Relaxed crystal structures

LaCuS2 (P21/c), relaxed in PBE:
{"group": "P2_1/c", "cell": {"a": 6.616, "b": 7.334, "c": 6.97, "beta": 97.81}, "sites": [["La", "4e", 0.1895, 0.052, 0.2989], ["Cu", "4e", 0.4295, 0.668, 0.461], ["S", "4e", 0.0904, 0.7268, 0.4991], ["S", "4e", 0.4139, 0.1184, 0.7202]]}

Cu4TiS4 (I-42m), relaxed in PBE:
{"group": "I-42m", "cell": {"a": 5.449, "c": 10.661}, "sites": [["Ti", "2a", 0, 0, 0], ["Cu", "4c", 0, 0.5, 0], ["Cu", "4e", 0, 0, 0.2569], ["S", "8i", 0.2442, 0.2442, 0.125]]}

Cu2MoS4 (I-42m), relaxed in PBE:
{"group": "I-42m", "cell": {"a": 5.435, "c": 11.787}, "sites": [["Mo", "2a", 0, 0, 0], ["Cu", "4c", 0, 0.5, 0], ["S", "8i", 0.2378, 0.2378, 0.1102]]}

RbCuS (Cmcm), relaxed in PBE:
{"group": "Cmcm", "cell": {"a": 6.608, "b": 11.716, "c": 5.461}, "sites": [["Cu", "4a", 0, 0, 0], ["S", "4c", 0, 0.1424, 0.25], ["Rb", "4c", 0, 0.6936, 0.25]]}

CsCuS (Cmcm), relaxed in PBE:
{"group": "Cmcm", "cell": {"a": 7.007, "b": 12.004, "c": 5.549}, "sites": [["Cu", "4a", 0, 0, 0], ["S", "4c", 0, 0.1374, 0.25], ["Cs", "4c", 0, 0.6874, 0.25]]}

K2CuVS4 (Fddd), relaxed in PBE:
{"group": "Fddd", "origin": 2, "cell": {"a": 5.389, "b": 13.15, "c": 23.349}, "sites": [["V", "8a", 0.125, 0.125, 0.125], ["Cu", "8b", 0.125, 0.125, 0.625], ["K", "16g", 0.125, 0.125, 0.4466], ["S", "32h", 0.8923, 0.2217, 0.1787]]}
